Relaxed structures from a DFT study of these cases:
- a 2-atom In cluster on bare α-Al2O3(0001)
- a single In adatom on bare α-Al2O3(0001)
- a 3-atom In cluster on bare α-Al2O3(0001)
- a 4-atom In cluster on bare α-Al2O3(0001)
- a 5-atom In cluster on bare α-Al2O3(0001)
- a 6-atom In cluster on bare α-Al2O3(0001)

They can include metastable forms and reference structures, such as a clean host or a free molecule. Learned potentials proposed many of the starting structures, and made any amorphous part.

A slab (Al56In5O84, net moment 1 μB), relaxed in r2SCAN+rVV10 with the first 35 atoms held:
145
Lattice="12.5758 0 0 -6.2879 10.891 0 0 0 25.3" pbc="T T F"
Al 0.001 0 2
Al 8.085 1.556 2
Al 3.594 3.112 2
Al -0.897 4.668 2
Al 7.187 6.224 2
Al 2.696 7.78 2
Al -1.796 9.336 2
O 11.002 0.59 2.137
O 1.299 1.069 2.137
O 3.871 1.453 2.137
O 6.511 2.146 2.137
O 9.383 2.625 2.137
O -0.621 3.009 2.137
O 2.019 3.702 2.137
O 4.892 4.181 2.137
O 7.464 4.565 2.137
O -2.472 5.258 2.137
O 0.401 5.737 2.137
O 2.972 6.121 2.137
O 5.612 6.814 2.137
O -4.091 7.293 2.137
O -1.519 7.677 2.137
O 1.121 8.369 2.137
O 3.994 8.848 2.137
O 6.565 9.233 2.137
O -3.37 9.925 2.137
O -0.498 10.404 2.137
O 2.074 10.789 2.137
Al 5.39 1.038 3.002
Al 0.899 2.593 3.002
Al 8.984 4.149 3.002
Al 4.492 5.705 3.002
Al 0.001 7.261 3.002
Al -4.49 8.817 3.002
Al 3.594 10.373 3.002
Al 2.698 0.518 3.287
Al 10.782 2.065 3.276
Al 6.281 3.63 3.28
Al 1.802 5.188 3.283
Al -2.69 6.751 3.282
Al 5.387 8.303 3.285
Al 0.897 9.85 3.284
O 4.273 0.062 4.28
O 6.782 0.553 4.267
O 9.59 0.956 4.287
O -0.211 1.626 4.28
O 2.297 2.119 4.28
O 5.109 2.492 4.276
O 7.882 3.17 4.274
O 10.391 3.681 4.286
O 0.619 4.044 4.279
O 3.387 4.724 4.282
O 5.919 5.225 4.303
O 8.689 5.6 4.291
O -1.131 6.27 4.299
O 1.396 6.776 4.282
O 4.212 7.145 4.277
O 6.968 7.854 4.28
O -3.093 8.34 4.282
O -0.295 8.698 4.276
O 2.478 9.401 4.278
O 4.992 9.902 4.277
O -4.78 10.277 4.288
Al 12.572 0.004 5.182
Al 8.052 1.529 5.161
Al 3.601 3.102 5.177
Al -0.864 4.657 5.18
Al 7.186 6.27 5.192
Al 2.697 7.776 5.176
Al -1.796 9.337 5.185
Al 8.984 4.145 5.467
Al 5.381 1.027 5.624
Al 0.917 2.587 5.58
Al 4.496 5.702 5.592
Al -0.009 7.268 5.597
Al -4.491 8.839 5.6
Al 3.594 10.361 5.619
O 11.188 0.5 6.446
O 6.711 2.038 6.446
O 3.813 8.723 6.439
O 8.374 0.146 6.452
O 1.105 0.999 6.514
O 3.864 1.676 6.453
O 9.206 2.618 6.542
O -0.605 3.219 6.476
O 2.186 3.59 6.49
O 4.719 4.08 6.476
O 0.186 5.63 6.478
O 2.982 6.317 6.474
O 5.809 6.676 6.496
O 8.287 7.207 6.473
O -1.522 7.878 6.491
O 1.293 8.256 6.465
O 6.567 9.455 6.479
O -3.196 9.824 6.483
O -0.677 10.284 6.454
O 7.566 4.698 6.566
O -2.382 5.089 6.566
Al 10.796 2.036 7.408
Al 2.719 0.523 7.497
Al 6.257 3.576 7.477
Al 1.813 5.192 7.48
Al -2.708 6.798 7.535
Al 5.363 8.337 7.497
Al 0.909 9.863 7.477
Al 8.072 1.503 7.762
Al 3.62 3.087 7.765
Al -0.879 4.68 7.789
Al 7.175 6.262 7.814
Al 2.7 7.816 7.755
Al -1.778 9.381 7.774
Al 6.253 10.881 7.783
Al 8.959 4.197 8.011
O 4.119 0.009 8.609
O 6.917 0.455 8.592
O 9.628 1.107 8.626
O 2.498 2 8.64
O 5.136 2.645 8.601
O 7.729 3.08 8.622
O 10.507 3.548 8.59
O 0.624 4.247 8.637
O 3.203 4.622 8.62
O 6.062 5.096 8.634
O 8.71 5.808 8.594
O -1.284 6.206 8.632
O 1.58 6.678 8.61
O 4.214 7.36 8.619
O 6.779 7.785 8.648
O -2.92 8.271 8.645
O -0.266 8.927 8.634
O 2.321 9.35 8.559
O 5.099 9.808 8.587
O -4.785 10.498 8.639
O -0.424 1.556 8.653
Al 0.928 2.587 8.704
Al 4.486 5.704 8.785
Al 0.014 7.275 8.818
Al -4.496 8.849 8.841
Al 5.374 1.03 9.228
Al 3.579 10.313 9.298
In 10.247 2.381 10.499
In 7.067 3.067 10.923
In 0.648 10.864 11.278
In 3.372 10.799 12.066
In 9.169 2.619 13.341

A slab (Al56In5O84, net moment 1 μB), relaxed in r2SCAN+rVV10 with the first 35 atoms held:
145
Lattice="12.5758 0 0 -6.2879 10.891 0 0 0 25.3" pbc="T T F"
Al 0.001 0 2
Al 8.085 1.556 2
Al 3.594 3.112 2
Al -0.897 4.668 2
Al 7.187 6.224 2
Al 2.696 7.78 2
Al -1.796 9.336 2
O 11.002 0.59 2.137
O 1.299 1.069 2.137
O 3.871 1.453 2.137
O 6.511 2.146 2.137
O 9.383 2.625 2.137
O -0.621 3.009 2.137
O 2.019 3.702 2.137
O 4.892 4.181 2.137
O 7.464 4.565 2.137
O -2.472 5.258 2.137
O 0.401 5.737 2.137
O 2.972 6.121 2.137
O 5.612 6.814 2.137
O -4.091 7.293 2.137
O -1.519 7.677 2.137
O 1.121 8.369 2.137
O 3.994 8.848 2.137
O 6.565 9.233 2.137
O -3.37 9.925 2.137
O -0.498 10.404 2.137
O 2.074 10.789 2.137
Al 5.39 1.038 3.002
Al 0.899 2.593 3.002
Al 8.984 4.149 3.002
Al 4.492 5.705 3.002
Al 0.001 7.261 3.002
Al -4.49 8.817 3.002
Al 3.594 10.373 3.002
Al 2.703 0.513 3.285
Al 10.777 2.084 3.28
Al 6.289 3.635 3.286
Al 1.799 5.187 3.286
Al -2.696 6.744 3.287
Al 5.393 8.288 3.282
Al 0.892 9.853 3.283
O 4.293 0.064 4.272
O 6.82 0.553 4.299
O 9.589 0.928 4.284
O -0.227 1.599 4.304
O 2.294 2.115 4.288
O 5.115 2.48 4.274
O 7.873 3.18 4.273
O 10.397 3.667 4.29
O 0.598 4.035 4.286
O 3.362 4.719 4.295
O 5.881 5.234 4.269
O 8.702 5.601 4.274
O -1.114 6.29 4.276
O 1.392 6.776 4.274
O 4.189 7.172 4.291
O 6.97 7.854 4.27
O -3.087 8.347 4.277
O -0.282 8.715 4.276
O 2.484 9.39 4.286
O 4.992 9.904 4.281
O -4.774 10.285 4.288
Al 8.086 1.594 5.183
Al 3.619 3.092 5.187
Al -0.905 4.694 5.192
Al 7.185 6.229 5.162
Al 2.661 7.752 5.188
Al -1.789 9.338 5.177
Al -6.273 10.866 5.19
Al 0.892 2.593 5.523
Al 3.586 10.364 5.479
Al 5.407 1.026 5.602
Al 8.975 4.17 5.622
Al 4.487 5.698 5.624
Al -0.009 7.262 5.598
Al -4.465 8.816 5.621
O 9.2 2.512 6.448
O 7.446 4.787 6.436
O 5.795 6.728 6.436
O 8.293 7.185 6.448
O 1.078 1.023 6.542
O 3.896 1.654 6.471
O 6.716 2.019 6.479
O -0.59 3.175 6.523
O 2.121 3.55 6.529
O 4.695 4.057 6.453
O -2.277 5.134 6.481
O 0.206 5.644 6.481
O 2.972 6.36 6.477
O -1.512 7.882 6.469
O 1.297 8.248 6.473
O 3.827 8.833 6.538
O 6.569 9.469 6.454
O -3.169 9.842 6.451
O -0.656 10.301 6.485
O 8.473 0.052 6.577
O 11.092 0.419 6.56
Al 10.736 2.112 7.441
Al 5.433 8.264 7.41
Al 2.732 0.491 7.522
Al 6.309 3.67 7.484
Al 1.786 5.2 7.514
Al -2.728 6.748 7.484
Al 0.887 9.826 7.532
Al 7.19 6.229 7.741
Al 8.077 1.62 7.807
Al 3.629 3.122 7.783
Al -0.946 4.682 7.81
Al 2.696 7.745 7.804
Al -1.807 9.322 7.752
Al -6.248 10.84 7.821
Al 3.566 10.359 8.06
Al 0.936 2.601 8.259
O 6.976 0.463 8.634
O 9.633 1.122 8.626
O -0.4 1.54 8.616
O 2.493 1.99 8.594
O 5.146 2.703 8.639
O 7.72 3.151 8.6
O 0.595 4.24 8.605
O 3.204 4.66 8.574
O 6.021 5.155 8.569
O 8.694 5.798 8.592
O 4.257 7.319 8.62
O 6.814 7.8 8.606
O -2.944 8.235 8.562
O -0.289 8.908 8.642
O 2.318 9.295 8.601
O 5.127 9.757 8.633
O -4.738 10.421 8.623
O -2.165 10.848 8.641
O 10.486 3.551 8.662
O -1.322 6.202 8.656
O 1.561 6.669 8.663
Al 5.402 1.042 8.823
Al -0.015 7.254 8.827
Al 4.462 5.653 9.194
Al -4.424 8.824 9.224
Al 8.937 4.212 9.256
In 5.427 8.276 10.549
In 10.817 1.844 10.576
In 5.852 5.123 11.458
In -4.104 7.332 11.508
In 8.56 4.554 12.006

A slab (Al56In5O84, net moment 1 μB), relaxed in r2SCAN+rVV10 with the first 35 atoms held:
145
Lattice="12.5758 0 0 -6.2879 10.891 0 0 0 25.3" pbc="T T F"
Al 0.001 0 2
Al 8.085 1.556 2
Al 3.594 3.112 2
Al -0.897 4.668 2
Al 7.187 6.224 2
Al 2.696 7.78 2
Al -1.796 9.336 2
O 11.002 0.59 2.137
O 1.299 1.069 2.137
O 3.871 1.453 2.137
O 6.511 2.146 2.137
O 9.383 2.625 2.137
O -0.621 3.009 2.137
O 2.019 3.702 2.137
O 4.892 4.181 2.137
O 7.464 4.565 2.137
O -2.472 5.258 2.137
O 0.401 5.737 2.137
O 2.972 6.121 2.137
O 5.612 6.814 2.137
O -4.091 7.293 2.137
O -1.519 7.677 2.137
O 1.121 8.369 2.137
O 3.994 8.848 2.137
O 6.565 9.233 2.137
O -3.37 9.925 2.137
O -0.498 10.404 2.137
O 2.074 10.789 2.137
Al 5.39 1.038 3.002
Al 0.899 2.593 3.002
Al 8.984 4.149 3.002
Al 4.492 5.705 3.002
Al 0.001 7.261 3.002
Al -4.49 8.817 3.002
Al 3.594 10.373 3.002
Al 2.696 0.519 3.287
Al 10.785 2.074 3.284
Al 6.282 3.63 3.287
Al 1.798 5.182 3.286
Al -2.689 6.747 3.279
Al 5.394 8.298 3.284
Al 0.891 9.855 3.282
O 4.283 0.066 4.268
O 6.804 0.558 4.287
O 9.578 0.951 4.302
O -0.23 1.605 4.294
O 2.294 2.118 4.278
O 5.109 2.493 4.281
O 7.87 3.179 4.288
O 10.384 3.675 4.278
O 0.614 4.036 4.273
O 3.39 4.735 4.284
O 5.912 5.233 4.305
O 8.685 5.596 4.281
O -1.121 6.268 4.287
O 1.399 6.772 4.278
O 4.21 7.176 4.301
O 6.966 7.851 4.273
O -3.091 8.334 4.265
O -0.283 8.704 4.264
O 2.49 9.397 4.282
O 4.986 9.909 4.284
O -4.777 10.27 4.274
Al -1.798 9.334 5.146
Al 8.056 1.572 5.213
Al 3.594 3.108 5.182
Al -0.874 4.647 5.185
Al 7.189 6.264 5.184
Al 2.676 7.763 5.177
Al -6.269 10.878 5.194
Al 8.985 4.154 5.5
Al 3.59 10.385 5.506
Al 5.377 1.034 5.622
Al 0.901 2.586 5.602
Al 4.507 5.703 5.61
Al 0.002 7.245 5.609
Al -4.488 8.833 5.617
O 8.301 7.179 6.44
O -1.517 7.886 6.433
O 1.317 8.261 6.436
O -3.169 9.812 6.438
O -0.67 10.273 6.433
O 8.397 0.084 6.52
O 11.096 0.451 6.548
O 1.098 0.961 6.477
O 3.857 1.666 6.452
O 6.7 2.003 6.484
O 9.19 2.62 6.535
O -0.613 3.213 6.474
O 2.193 3.597 6.48
O 4.725 4.081 6.489
O -2.348 5.132 6.501
O 0.193 5.617 6.47
O 2.995 6.354 6.47
O 5.816 6.703 6.496
O 6.567 9.451 6.454
O 7.569 4.729 6.594
O 3.801 8.862 6.583
Al -2.685 6.785 7.364
Al 0.848 9.815 7.397
Al 2.717 0.49 7.47
Al 1.789 5.192 7.489
Al 10.788 2.09 7.555
Al 6.256 3.59 7.554
Al 5.457 8.311 7.552
Al -1.781 9.318 7.719
Al 3.597 3.089 7.763
Al -0.882 4.683 7.789
Al 7.194 6.269 7.807
Al 2.671 7.759 7.783
Al -6.234 10.87 7.807
Al 8.018 1.531 7.855
Al 8.946 4.111 8.143
Al 3.641 10.364 8.153
O 9.583 1.103 8.592
O -0.376 1.526 8.633
O 2.475 1.985 8.625
O 5.096 2.651 8.63
O 7.665 3.077 8.638
O -2.046 3.594 8.593
O 0.624 4.25 8.649
O 3.197 4.631 8.618
O 6.066 5.136 8.641
O 8.759 5.797 8.619
O -1.298 6.247 8.611
O 1.54 6.668 8.58
O 4.218 7.357 8.623
O -2.955 8.221 8.567
O -0.254 8.844 8.602
O 2.278 9.347 8.616
O 5.187 9.784 8.622
O -4.718 10.445 8.611
O -2.152 10.843 8.554
O 6.867 0.41 8.668
O 6.867 7.794 8.65
Al 0.914 2.593 8.831
Al 4.486 5.701 8.833
Al -4.468 8.868 9.25
Al 5.3 1.056 9.257
Al 0.047 7.201 9.281
In -2.797 6.753 10.424
In 0.987 9.834 10.509
In -2.098 10.361 11.207
In -0.406 7.618 12.055
In -3.448 8.308 12.879

A slab (Al56In5O84, net moment 1 μB), relaxed in r2SCAN+rVV10 with the first 35 atoms held:
145
Lattice="12.5758 0 0 -6.2879 10.891 0 0 0 25.3" pbc="T T F"
Al 0.001 0 2
Al 8.085 1.556 2
Al 3.594 3.112 2
Al -0.897 4.668 2
Al 7.187 6.224 2
Al 2.696 7.78 2
Al -1.796 9.336 2
O 11.002 0.59 2.137
O 1.299 1.069 2.137
O 3.871 1.453 2.137
O 6.511 2.146 2.137
O 9.383 2.625 2.137
O -0.621 3.009 2.137
O 2.019 3.702 2.137
O 4.892 4.181 2.137
O 7.464 4.565 2.137
O -2.472 5.258 2.137
O 0.401 5.737 2.137
O 2.972 6.121 2.137
O 5.612 6.814 2.137
O -4.091 7.293 2.137
O -1.519 7.677 2.137
O 1.121 8.369 2.137
O 3.994 8.848 2.137
O 6.565 9.233 2.137
O -3.37 9.925 2.137
O -0.498 10.404 2.137
O 2.074 10.789 2.137
Al 5.39 1.038 3.002
Al 0.899 2.593 3.002
Al 8.984 4.149 3.002
Al 4.492 5.705 3.002
Al 0.001 7.261 3.002
Al -4.49 8.817 3.002
Al 3.594 10.373 3.002
Al 2.694 0.516 3.285
Al 10.779 2.074 3.286
Al 6.293 3.622 3.278
Al 1.792 5.188 3.282
Al -2.689 6.742 3.283
Al 5.391 8.306 3.284
Al 0.899 9.857 3.286
O 4.271 0.065 4.283
O 6.783 0.566 4.274
O 9.595 0.934 4.277
O -0.212 1.619 4.278
O 2.293 2.111 4.276
O 5.095 2.504 4.289
O 7.871 3.18 4.276
O 10.389 3.672 4.281
O 0.616 4.048 4.279
O 3.383 4.723 4.282
O 5.894 5.239 4.282
O 8.706 5.601 4.274
O -1.099 6.287 4.275
O 1.426 6.782 4.301
O 4.201 7.151 4.287
O 6.954 7.826 4.3
O -3.097 8.335 4.283
O -0.284 8.707 4.279
O 2.476 9.405 4.278
O 4.994 9.894 4.28
O -4.789 10.261 4.284
Al 12.564 0.003 5.183
Al 8.087 1.555 5.166
Al 3.568 3.09 5.178
Al -0.892 4.672 5.176
Al 7.222 6.206 5.169
Al 2.7 7.816 5.195
Al -1.796 9.331 5.176
Al 4.488 5.702 5.487
Al 5.387 1.027 5.609
Al 0.888 2.591 5.588
Al 9.009 4.142 5.609
Al 0.009 7.26 5.591
Al -4.506 8.82 5.591
Al 3.588 10.387 5.62
O 6.694 2.051 6.447
O 7.463 4.786 6.445
O 8.347 0.124 6.463
O 11.183 0.496 6.467
O 1.114 0.979 6.487
O 3.881 1.692 6.478
O 9.186 2.52 6.473
O -0.61 3.219 6.475
O 2.192 3.58 6.475
O 4.723 4.139 6.508
O -2.278 5.163 6.451
O 0.231 5.644 6.486
O 8.268 7.187 6.476
O -1.506 7.876 6.482
O 1.309 8.249 6.491
O 3.797 8.75 6.461
O 6.559 9.433 6.491
O -3.207 9.809 6.47
O -0.683 10.291 6.457
O 3.064 6.274 6.553
O 5.692 6.633 6.592
Al 6.329 3.609 7.348
Al 2.695 0.517 7.479
Al 10.755 2.078 7.486
Al 1.787 5.173 7.522
Al -2.695 6.724 7.481
Al 5.356 8.349 7.541
Al 0.897 9.894 7.486
Al -1.794 9.347 7.748
Al 12.549 0.013 7.766
Al 8.084 1.562 7.755
Al 3.59 3.093 7.778
Al -0.911 4.664 7.75
Al 7.214 6.216 7.784
Al 2.688 7.847 7.814
Al 4.456 5.764 8.094
O 6.918 0.498 8.606
O 9.584 1.14 8.638
O -0.414 1.534 8.639
O 2.474 2.002 8.647
O 5.151 2.661 8.628
O 7.699 3.142 8.627
O -2.037 3.566 8.581
O 0.613 4.249 8.635
O 3.234 4.641 8.589
O 6.018 5.087 8.616
O 8.713 5.775 8.611
O -1.301 6.188 8.629
O 1.567 6.689 8.623
O 4.207 7.383 8.62
O 6.792 7.745 8.631
O -2.921 8.226 8.608
O -0.278 8.937 8.632
O 2.297 9.374 8.626
O 5.132 9.822 8.631
O -4.784 10.482 8.623
O -2.206 10.867 8.584
Al -0.01 7.271 8.75
Al 0.893 2.591 8.767
Al -4.492 8.826 8.765
Al 3.59 10.397 9.116
Al 5.341 0.976 9.15
Al 9.052 4.181 9.159
In 6.183 3.742 10.371
In 6.474 0.815 11.609
In 8.977 3.084 11.665
In 3.194 10.876 11.895
In 8.254 1.317 14.001

A slab (Al56In5O84, net moment 1 μB), relaxed in PBEsol with the first 35 atoms held:
145
Lattice="12.5758 0 0 -6.2879 10.891 0 0 0 25.3" pbc="T T F"
Al 0.001 0 2
Al 8.085 1.556 2
Al 3.594 3.112 2
Al -0.897 4.668 2
Al 7.187 6.224 2
Al 2.696 7.78 2
Al -1.796 9.336 2
O 11.002 0.59 2.137
O 1.299 1.069 2.137
O 3.871 1.453 2.137
O 6.511 2.146 2.137
O 9.383 2.625 2.137
O -0.621 3.009 2.137
O 2.019 3.702 2.137
O 4.892 4.181 2.137
O 7.464 4.565 2.137
O -2.472 5.258 2.137
O 0.401 5.737 2.137
O 2.972 6.121 2.137
O 5.612 6.814 2.137
O -4.091 7.293 2.137
O -1.519 7.677 2.137
O 1.121 8.369 2.137
O 3.994 8.848 2.137
O 6.565 9.233 2.137
O -3.37 9.925 2.137
O -0.498 10.404 2.137
O 2.074 10.789 2.137
Al 5.39 1.038 3.002
Al 0.899 2.593 3.002
Al 8.984 4.149 3.002
Al 4.492 5.705 3.002
Al 0.001 7.261 3.002
Al -4.49 8.817 3.002
Al 3.594 10.373 3.002
Al 2.702 0.513 3.297
Al 10.777 2.083 3.292
Al 6.289 3.635 3.299
Al 1.799 5.187 3.298
Al -2.696 6.745 3.299
Al 5.393 8.288 3.295
Al 0.892 9.853 3.295
O 4.291 0.066 4.282
O 6.819 0.551 4.309
O 9.593 0.928 4.292
O -0.228 1.601 4.315
O 2.295 2.113 4.299
O 5.117 2.481 4.285
O 7.872 3.18 4.283
O 10.397 3.664 4.301
O 0.599 4.037 4.295
O 3.361 4.721 4.306
O 5.88 5.232 4.279
O 8.705 5.599 4.284
O -1.115 6.292 4.287
O 1.391 6.774 4.284
O 4.192 7.172 4.301
O 6.97 7.857 4.28
O -3.087 8.345 4.287
O -0.28 8.716 4.288
O 2.481 9.391 4.296
O 4.992 9.901 4.29
O -4.772 10.286 4.3
Al 8.088 1.59 5.197
Al 3.62 3.095 5.202
Al -0.907 4.695 5.206
Al 7.185 6.229 5.174
Al 2.663 7.753 5.202
Al -1.791 9.34 5.19
Al 6.301 10.865 5.206
Al 0.893 2.594 5.532
Al 3.586 10.364 5.496
Al 5.406 1.028 5.612
Al 8.975 4.167 5.638
Al 4.488 5.699 5.639
Al -0.009 7.263 5.609
Al -4.467 8.815 5.638
O 3.899 1.652 6.496
O 6.711 2.02 6.502
O 9.201 2.51 6.467
O -0.586 3.173 6.545
O 2.121 3.552 6.549
O 4.694 4.057 6.472
O 7.444 4.786 6.455
O -2.276 5.133 6.5
O 0.207 5.647 6.504
O 2.97 6.358 6.496
O 5.797 6.728 6.455
O 8.297 7.181 6.466
O -1.51 7.881 6.493
O 1.294 8.248 6.495
O 6.57 9.47 6.475
O -3.169 9.843 6.47
O -0.656 10.307 6.507
O 8.47 0.055 6.592
O 11.095 0.419 6.581
O 1.08 1.027 6.567
O 3.826 8.829 6.556
Al 5.433 8.265 7.443
Al 2.728 0.491 7.55
Al 10.738 2.107 7.474
Al 6.307 3.671 7.509
Al 1.789 5.201 7.541
Al -2.729 6.746 7.509
Al 0.89 9.828 7.554
Al 8.082 1.618 7.83
Al 3.628 3.124 7.812
Al -0.943 4.681 7.834
Al 7.189 6.227 7.763
Al 2.7 7.745 7.829
Al -1.81 9.324 7.777
Al -6.251 10.838 7.854
Al 3.571 10.357 8.096
Al 0.934 2.601 8.25
O 2.492 1.99 8.628
O 7.715 3.147 8.631
O 0.598 4.242 8.637
O 3.2 4.66 8.613
O 6.026 5.152 8.604
O 8.694 5.804 8.632
O 6.817 7.796 8.632
O -2.939 8.23 8.6
O 2.314 9.294 8.635
O 6.987 0.458 8.666
O 9.634 1.124 8.663
O -0.404 1.541 8.651
O 5.147 2.715 8.677
O 10.489 3.55 8.696
O -1.332 6.197 8.693
O 1.57 6.664 8.699
O 4.26 7.321 8.653
O -0.289 8.922 8.676
O 5.132 9.749 8.671
O -4.738 10.427 8.663
O -2.177 10.843 8.68
Al 5.402 1.041 8.786
Al -0.016 7.257 8.795
Al 4.465 5.654 9.232
Al 8.935 4.209 9.289
Al -4.424 8.823 9.262
In 10.813 1.904 10.623
In 5.475 8.223 10.609
In 5.839 5.081 11.505
In -4.119 7.272 11.51
In 8.532 4.504 12.048

A slab (Al56In5O84, net moment 1 μB), relaxed in rev-vdW-DF2 with the first 35 atoms held:
145
Lattice="12.5758 0 0 -6.2879 10.891 0 0 0 25.3" pbc="T T F"
Al 0.001 0 2
Al 8.085 1.556 2
Al 3.594 3.112 2
Al -0.897 4.668 2
Al 7.187 6.224 2
Al 2.696 7.78 2
Al -1.796 9.336 2
O 11.002 0.59 2.137
O 1.299 1.069 2.137
O 3.871 1.453 2.137
O 6.511 2.146 2.137
O 9.383 2.625 2.137
O -0.621 3.009 2.137
O 2.019 3.702 2.137
O 4.892 4.181 2.137
O 7.464 4.565 2.137
O -2.472 5.258 2.137
O 0.401 5.737 2.137
O 2.972 6.121 2.137
O 5.612 6.814 2.137
O -4.091 7.293 2.137
O -1.519 7.677 2.137
O 1.121 8.369 2.137
O 3.994 8.848 2.137
O 6.565 9.233 2.137
O -3.37 9.925 2.137
O -0.498 10.404 2.137
O 2.074 10.789 2.137
Al 5.39 1.038 3.002
Al 0.899 2.593 3.002
Al 8.984 4.149 3.002
Al 4.492 5.705 3.002
Al 0.001 7.261 3.002
Al -4.49 8.817 3.002
Al 3.594 10.373 3.002
Al 2.702 0.514 3.305
Al 10.778 2.084 3.3
Al 6.289 3.635 3.306
Al 1.799 5.186 3.306
Al -2.696 6.744 3.307
Al 5.393 8.288 3.302
Al 0.892 9.854 3.302
O 4.291 0.065 4.293
O 6.82 0.551 4.32
O 9.591 0.93 4.302
O -0.23 1.6 4.325
O 2.296 2.112 4.308
O 5.116 2.482 4.294
O 7.87 3.181 4.291
O 10.397 3.665 4.309
O 0.601 4.037 4.305
O 3.362 4.722 4.315
O 5.882 5.232 4.288
O 8.703 5.602 4.293
O -1.116 6.29 4.296
O 1.392 6.774 4.293
O 4.191 7.174 4.311
O 6.969 7.854 4.29
O -3.087 8.344 4.296
O -0.281 8.716 4.296
O 2.481 9.39 4.305
O 4.993 9.902 4.299
O -4.772 10.285 4.306
Al 8.086 1.594 5.208
Al 3.617 3.094 5.213
Al -0.905 4.692 5.217
Al 7.185 6.229 5.191
Al 2.662 7.753 5.212
Al -1.79 9.338 5.202
Al -6.272 10.866 5.215
Al 3.586 10.365 5.508
Al 5.406 1.027 5.633
Al 0.893 2.594 5.561
Al -0.011 7.261 5.63
Al 8.976 4.17 5.652
Al 4.488 5.699 5.652
Al -4.467 8.814 5.651
O 3.893 1.652 6.511
O 6.713 2.022 6.518
O 9.2 2.513 6.486
O 4.702 4.057 6.492
O 7.446 4.786 6.478
O -2.279 5.141 6.518
O 0.21 5.642 6.519
O 2.97 6.357 6.513
O 5.795 6.727 6.478
O 8.296 7.183 6.49
O -1.515 7.881 6.509
O 1.296 8.25 6.511
O 6.568 9.465 6.491
O -3.171 9.843 6.489
O -0.655 10.301 6.525
O 8.467 0.051 6.614
O 11.093 0.424 6.598
O 1.084 1.016 6.577
O -0.592 3.178 6.559
O 2.131 3.558 6.562
O 3.829 8.831 6.575
Al 10.738 2.114 7.495
Al 6.309 3.671 7.53
Al -2.729 6.747 7.533
Al 5.435 8.263 7.467
Al 2.728 0.491 7.562
Al 1.789 5.2 7.553
Al 0.885 9.826 7.575
Al 3.631 3.124 7.827
Al 7.189 6.229 7.797
Al 2.696 7.745 7.85
Al -1.809 9.321 7.799
Al 8.075 1.62 7.853
Al -0.944 4.684 7.853
Al -6.248 10.84 7.865
Al 3.565 10.359 8.108
Al 0.935 2.603 8.362
O 3.2 4.658 8.635
O 6.026 5.152 8.64
O -2.942 8.232 8.628
O 6.979 0.46 8.697
O 9.629 1.122 8.685
O -0.403 1.534 8.681
O 2.501 1.988 8.661
O 5.144 2.71 8.708
O 7.714 3.147 8.663
O 10.494 3.553 8.714
O 0.597 4.251 8.671
O 8.695 5.801 8.666
O -1.326 6.2 8.723
O 1.566 6.666 8.726
O 4.254 7.32 8.677
O 6.814 7.798 8.67
O -0.291 8.914 8.707
O 2.314 9.294 8.662
O 5.127 9.759 8.689
O -4.739 10.427 8.687
O -2.172 10.844 8.704
Al 5.4 1.042 8.895
Al -0.014 7.255 8.904
Al 8.947 4.202 9.319
Al 4.462 5.655 9.263
Al -4.428 8.824 9.296
In 10.793 1.785 10.707
In 5.394 8.299 10.671
In 5.826 5.018 11.559
In -4.098 7.303 11.594
In 8.578 4.481 12.098
